Relaxed point defects in Zn3Mg5O8 (I4/mmm)

Each is one defect in a periodic cell, named by the atoms that it adds and removes. Nearby atoms may have rearranged, and its site needn't be the most stable one. Unless it was free, the lattice is the bulk crystal's, which may come from another functional.

Zn in place of one O atom (Mg30O47Zn19, charge -2), loosely relaxed in r2SCAN:
96
Lattice="5.9844 0 -8.4563 8.9767 2.9922 4.2282 2.9922 -8.9767 -4.2282" pbc="T T T"
Mg 7.518 -7.496 -10.617
Mg 7.494 -4.49 -10.562
O 8.985 -5.991 -10.464
Mg 10.485 -7.528 -10.333
Zn 6.021 -5.973 -8.504
Zn 14.923 -5.979 -8.465
O 7.516 -4.528 -8.463
Mg 8.996 -3.056 -8.466
Zn 5.998 -3.037 -8.457
O 7.532 -1.779 -8.47
O 7.484 -7.496 -8.436
O 10.463 -7.498 -8.353
Zn 8.957 -6.001 -8.424
Zn 11.976 -5.962 -8.438
O 10.464 -4.468 -8.446
O 13.404 -4.436 -8.448
O 8.991 -5.971 -6.357
O 6.013 -5.943 -6.392
Mg 7.492 -4.466 -6.359
Mg 10.47 -4.486 -6.353
Mg 13.483 -4.476 -6.378
O 8.996 -3.001 -6.356
O 11.961 -2.97 -6.356
O 14.947 -2.96 -6.368
Mg 7.47 -1.471 -6.385
Mg 7.452 -7.474 -6.314
O 11.975 -5.983 -6.332
O 14.958 -6 -6.336
Mg 4.49 -4.496 -6.332
O 5.987 -2.99 -6.346
Mg 4.49 -1.517 -6.289
Mg 10.462 -1.49 -6.321
Mg 13.468 -1.472 -6.347
O 11.973 0.001 -6.322
O 9.012 -0.032 -6.163
O 5.95 -0.049 -6.103
Mg 11.976 -5.997 -4.294
O 10.475 -4.508 -4.272
O 13.455 -4.497 -4.347
Zn 11.953 -2.973 -4.299
O 13.468 -1.459 -4.258
Zn 4.363 -7.602 -4.249
O 7.653 -7.389 -4.233
Mg 6.062 -5.905 -4.245
Zn 9.028 -5.946 -4.225
O 7.493 -4.472 -4.226
O 4.577 -4.335 -4.228
Zn 3.013 -2.978 -4.218
Zn 8.983 -2.981 -4.23
Zn 6.014 -2.945 -4.23
O 4.491 -1.475 -4.194
O 7.462 -1.498 -4.181
O 10.494 -1.469 -4.234
Zn 8.987 -0.023 -4.165
Mg 11.965 -0.006 -4.232
O 13.399 1.424 -4.233
O 10.504 1.505 -4.211
Zn 14.779 2.81 -4.165
Mg 5.955 -0.014 -4.149
Mg 13.458 -4.442 -2.375
O 11.963 -5.994 -2.325
O 11.936 -2.95 -2.307
O 2.993 -0.007 -2.23
Mg 7.472 -7.479 -2.134
O 6.006 -5.971 -2.089
O 8.984 -5.981 -2.113
Mg 4.494 -4.512 -2.144
Mg 7.498 -4.471 -2.101
Mg 10.513 -4.496 -2.066
O 3.006 -3.017 -2.099
O 5.989 -2.976 -2.08
O 8.963 -2.968 -2.101
Mg 1.487 -1.461 -2.074
Mg 4.466 -1.508 -2.119
Mg 7.474 -1.498 -2.102
Mg 10.478 -1.503 -2.143
O 5.978 -0.01 -2.12
O 8.986 -0.009 -2.109
O 11.967 -0.002 -2.148
Mg 7.473 1.498 -2.092
Mg 10.49 1.491 -2.12
Zn 11.893 -2.948 -0.053
O 10.173 -4.433 0.006
Zn 5.963 -2.978 -0.011
Mg 8.918 -2.957 0
O 4.463 -1.498 0.007
O 7.489 -1.489 0
O 10.465 -1.518 -0.011
Zn 3.033 -0.068 0.044
Zn 5.998 0.031 -0.004
Zn 9.003 0.015 0.007
O 7.539 1.49 -0.037
O 10.473 1.486 -0.04
Zn 11.99 2.98 -0.038
O 8.974 -0.004 2.08
Mg 7.489 1.508 2.071

Zn in place of one O atom (Mg30O47Zn19, charge +3, atomic moments summing to 0.7 μB), relaxed in r2SCAN:
96
Lattice="5.9844 0 -8.4563 8.9767 2.9922 4.2282 2.9922 -8.9767 -4.2282" pbc="T T T"
O 9 -5.992 -10.611
Mg 10.489 -7.474 -10.432
O 7.508 -7.489 -8.475
Zn 14.927 -5.998 -8.468
O 7.527 -4.49 -8.462
O 10.467 -4.49 -8.468
O 13.49 -4.479 -8.472
Mg 9.018 -3.016 -8.457
O 7.602 -1.528 -8.457
O 10.442 -7.493 -8.434
Zn 8.998 -5.982 -8.432
Zn 11.977 -5.981 -8.438
Zn 5.944 -0.64 -8.166
O 14.975 -6.007 -6.361
Mg 10.489 -4.489 -6.353
Mg 13.465 -4.493 -6.391
Mg 16.461 -4.491 -6.376
O 5.993 -2.974 -6.388
O 9.002 -2.996 -6.365
O 11.972 -2.992 -6.374
O 14.977 -2.977 -6.388
Mg 10.484 -1.503 -6.355
Mg 13.441 -1.5 -6.364
O 8.942 0.016 -6.371
Mg 7.528 -7.475 -6.336
Mg 10.472 -7.474 -6.335
O 6.015 -5.982 -6.316
O 8.986 -5.978 -6.321
O 11.966 -5.986 -6.329
Mg 4.514 -4.497 -6.331
Mg 7.522 -4.481 -6.346
Mg 7.558 -1.536 -6.27
Mg 16.42 -1.449 -6.311
O 6 -0.007 -6.31
O 11.944 -0.012 -6.323
Mg 10.454 1.489 -6.345
Mg 11.967 -5.971 -4.266
Zn 14.999 -5.982 -4.293
O 13.466 -4.495 -4.345
Zn 11.957 -3 -4.305
Zn 15.02 -3.001 -4.32
O 7.394 -7.466 -4.233
Zn 8.991 -5.983 -4.238
Mg 6.103 -5.885 -4.234
O 4.611 -4.472 -4.228
O 7.513 -4.47 -4.231
O 10.529 -4.486 -4.218
Zn 6.025 -2.958 -4.211
Zn 8.989 -2.979 -4.23
O 4.516 -1.474 -4.216
O 7.473 -1.466 -4.219
O 10.491 -1.506 -4.204
O 13.417 -1.548 -4.204
Zn 14.936 -0.194 -4.226
Mg 5.988 0.001 -4.194
Zn 8.978 0.004 -4.199
Mg 11.92 -0.042 -4.222
O 13.334 1.396 -4.219
O 10.46 1.466 -4.233
Zn 2.966 -5.468 -4.072
Mg 13.682 -4.451 -2.454
O 5.96 -6.003 -2.181
Mg 10.354 -4.481 -2.191
O 8.963 -5.992 -2.131
O 12.018 -5.912 -2.061
Mg 4.544 -4.461 -2.076
Mg 7.483 -4.471 -2.103
O 2.998 -2.998 -2.113
O 6.002 -2.984 -2.107
O 8.988 -2.973 -2.085
Mg 1.51 -1.477 -2.103
Mg 4.513 -1.491 -2.105
Mg 7.483 -1.481 -2.098
Mg 10.427 -1.46 -2.104
O 3.001 0.027 -2.12
O 5.984 0.009 -2.118
O 8.965 0.018 -2.105
O 11.953 -0.041 -2.085
Mg 10.443 1.503 -2.122
O 12.053 -3.08 -1.956
Mg 13.391 1.43 -2.041
Zn 12.289 -4.586 -0.556
O 10.432 -4.477 -0.017
Zn 5.996 -2.98 -0.005
Mg 8.955 -2.97 -0.004
O 4.48 -1.515 -0.011
O 7.496 -1.491 0.008
O 10.371 -1.423 0.017
Zn 3.062 -0.041 -0.007
Zn 5.988 -0.008 0.006
Zn 8.929 0.048 0.011
Zn 11.936 0.151 0.032
O 7.494 1.539 0.034
O 10.439 1.559 0.024
Mg 7.432 1.472 2.121
O 8.963 0.035 2.181

Zn in place of one O atom (Mg30O47Zn19, charge +1, atomic moments summing to 0.8 μB), loosely relaxed in r2SCAN:
96
Lattice="5.9844 0 -8.4563 8.9767 2.9922 4.2282 2.9922 -8.9767 -4.2282" pbc="T T T"
Mg 7.502 -7.479 -10.592
O 8.993 -5.983 -10.509
Mg 10.511 -7.461 -10.286
O 7.493 -7.491 -8.461
Zn 14.904 -5.995 -8.467
O 7.497 -4.486 -8.455
O 10.466 -4.475 -8.454
O 13.468 -4.467 -8.457
Mg 8.97 -3.01 -8.463
O 7.427 -1.571 -8.463
O 10.445 -7.496 -8.358
Zn 8.961 -5.97 -8.413
Zn 11.977 -5.956 -8.405
O 14.972 -6.003 -6.359
Mg 7.497 -4.458 -6.351
Mg 13.474 -4.488 -6.364
O 8.979 -2.98 -6.377
O 11.965 -2.99 -6.358
O 14.977 -2.989 -6.387
Mg 7.484 -1.479 -6.352
Mg 13.463 -1.502 -6.359
Mg 7.476 -7.474 -6.335
O 5.976 -5.985 -6.31
O 8.968 -5.97 -6.331
O 11.969 -5.986 -6.323
Mg 10.472 -4.484 -6.344
O 5.979 -2.989 -6.345
Mg 10.471 -1.505 -6.331
O 6 0.016 -6.336
O 8.987 0.001 -6.259
O 11.954 -0.015 -6.339
Mg 10.469 1.495 -6.343
Mg 11.967 -5.998 -4.263
O 13.46 -4.509 -4.329
Zn 11.95 -2.979 -4.279
Zn 14.995 -2.982 -4.291
Zn 4.363 -7.601 -4.231
O 7.509 -7.423 -4.226
Zn 9.014 -5.965 -4.228
Mg 6.127 -5.831 -4.226
O 10.501 -4.509 -4.233
O 4.547 -4.437 -4.224
O 7.518 -4.445 -4.222
Zn 2.999 -2.956 -4.227
Zn 8.988 -2.974 -4.231
Zn 6.004 -2.95 -4.226
O 4.51 -1.471 -4.235
O 7.456 -1.467 -4.22
O 10.483 -1.485 -4.231
O 13.462 -1.503 -4.246
Zn 14.954 -0.066 -4.234
Mg 5.968 -0.004 -4.19
Zn 8.987 -0.02 -4.184
Mg 11.945 -0.024 -4.235
O 13.377 1.401 -4.239
O 10.466 1.488 -4.223
Zn 14.733 2.751 -4.23
Mg 13.487 -4.444 -2.402
O 11.972 -2.977 -2.205
O 2.988 0.014 -2.18
O 5.978 -5.991 -2.143
O 8.98 -5.99 -2.117
O 11.986 -5.967 -2.124
Mg 1.497 -4.475 -2.107
Mg 4.495 -4.483 -2.111
Mg 7.505 -4.467 -2.095
Mg 10.491 -4.483 -2.11
O 2.992 -2.987 -2.097
O 5.991 -2.989 -2.103
O 8.989 -2.99 -2.081
Mg 1.497 -1.482 -2.107
Mg 4.493 -1.503 -2.131
Mg 7.481 -1.496 -2.104
Mg 10.465 -1.497 -2.132
Mg 13.465 -1.495 -2.119
O 5.971 -0.003 -2.113
O 8.977 -0.009 -2.1
O 11.955 -0.015 -2.131
Mg 7.475 1.495 -2.092
Mg 10.467 1.489 -2.113
Mg 13.436 1.457 -2.094
O 10.421 -4.542 -0.006
Zn 5.981 -2.987 -0.003
Mg 8.967 -2.997 -0.002
Zn 11.911 -2.844 -0.017
O 4.461 -1.518 -0.006
O 7.494 -1.509 -0.001
O 10.46 -1.516 0.001
Zn 3.125 -0.076 0.009
Zn 6.014 0.004 -0.007
Zn 8.984 -0.001 0.002
O 7.509 1.51 -0.002
O 10.458 1.507 -0.003
Zn 11.99 2.977 -0.047
O 8.967 0 2.101
Mg 7.447 1.462 2.076

Zn in place of one O atom (Mg30O47Zn19, charge -1, atomic moments summing to 0.7 μB), relaxed in r2SCAN:
96
Lattice="5.9844 0 -8.4563 8.9767 2.9922 4.2282 2.9922 -8.9767 -4.2282" pbc="T T T"
Mg 7.508 -7.485 -10.605
Mg 7.493 -4.49 -10.563
O 8.989 -5.986 -10.464
Mg 10.511 -7.498 -10.304
O 7.489 -7.496 -8.45
Zn 14.91 -5.991 -8.465
O 7.503 -4.516 -8.456
O 13.426 -4.445 -8.451
Mg 8.971 -3.027 -8.463
O 7.46 -1.711 -8.466
Zn 8.958 -5.986 -8.419
Zn 11.974 -5.956 -8.422
O 10.461 -4.46 -8.446
O 10.456 -7.497 -8.348
O 8.979 -5.969 -6.351
Mg 7.488 -4.465 -6.356
Mg 10.467 -4.484 -6.351
Mg 13.479 -4.484 -6.374
O 8.984 -2.992 -6.365
O 11.961 -2.977 -6.357
O 14.96 -2.977 -6.378
Mg 7.479 -1.477 -6.366
Mg 13.468 -1.486 -6.357
Mg 7.459 -7.479 -6.324
O 5.989 -5.971 -6.348
O 11.971 -5.985 -6.326
O 14.961 -6.003 -6.336
Mg 4.489 -4.493 -6.336
O 5.984 -2.992 -6.343
Mg 4.484 -1.519 -6.311
Mg 10.465 -1.492 -6.319
O 11.97 -0.004 -6.323
O 5.974 -0.017 -6.215
O 9.013 -0.024 -6.166
Mg 11.968 -6.003 -4.276
O 10.481 -4.515 -4.261
O 13.45 -4.506 -4.343
Zn 11.95 -2.974 -4.297
Zn 14.993 -2.99 -4.275
O 13.469 -1.473 -4.256
Zn 4.396 -7.576 -4.232
O 7.614 -7.395 -4.233
Zn 9.023 -5.953 -4.226
Mg 6.104 -5.86 -4.227
O 7.508 -4.454 -4.224
O 4.571 -4.357 -4.222
Zn 3.012 -2.969 -4.224
Zn 8.987 -2.974 -4.23
Zn 6.007 -2.943 -4.228
O 4.502 -1.465 -4.218
O 7.453 -1.486 -4.195
O 10.493 -1.475 -4.231
Zn 14.96 -0.062 -4.233
Mg 5.961 -0.007 -4.182
Zn 8.991 -0.022 -4.162
Mg 11.964 -0.009 -4.233
O 13.409 1.432 -4.237
O 10.499 1.501 -4.21
Zn 14.79 2.808 -4.223
Mg 13.449 -4.45 -2.388
O 11.944 -2.957 -2.295
O 11.957 -5.999 -2.25
O 2.985 0.001 -2.224
Mg 7.477 -7.48 -2.124
O 5.997 -5.974 -2.102
O 8.979 -5.985 -2.118
Mg 4.489 -4.496 -2.127
Mg 7.498 -4.47 -2.096
Mg 10.496 -4.49 -2.091
O 2.996 -3 -2.094
O 5.988 -2.977 -2.085
O 8.971 -2.981 -2.09
Mg 1.492 -1.478 -2.093
Mg 4.473 -1.498 -2.126
Mg 7.474 -1.499 -2.101
Mg 10.477 -1.505 -2.141
O 5.976 -0.007 -2.125
O 8.984 -0.012 -2.104
O 11.966 -0.005 -2.147
Mg 7.471 1.497 -2.089
Mg 10.483 1.49 -2.114
Zn 11.91 -2.912 -0.051
O 10.256 -4.506 0.002
Zn 5.969 -2.978 -0.01
Mg 8.948 -2.99 -0.001
O 4.453 -1.499 0.005
O 7.492 -1.502 -0.001
O 10.469 -1.529 -0.009
Zn 3.065 -0.066 0.05
Zn 5.999 0.026 -0.007
Zn 8.995 0.003 0.005
O 7.529 1.494 -0.024
O 10.464 1.487 -0.025
Zn 11.988 2.979 -0.04
O 8.971 -0.012 2.078
Mg 7.471 1.486 2.071
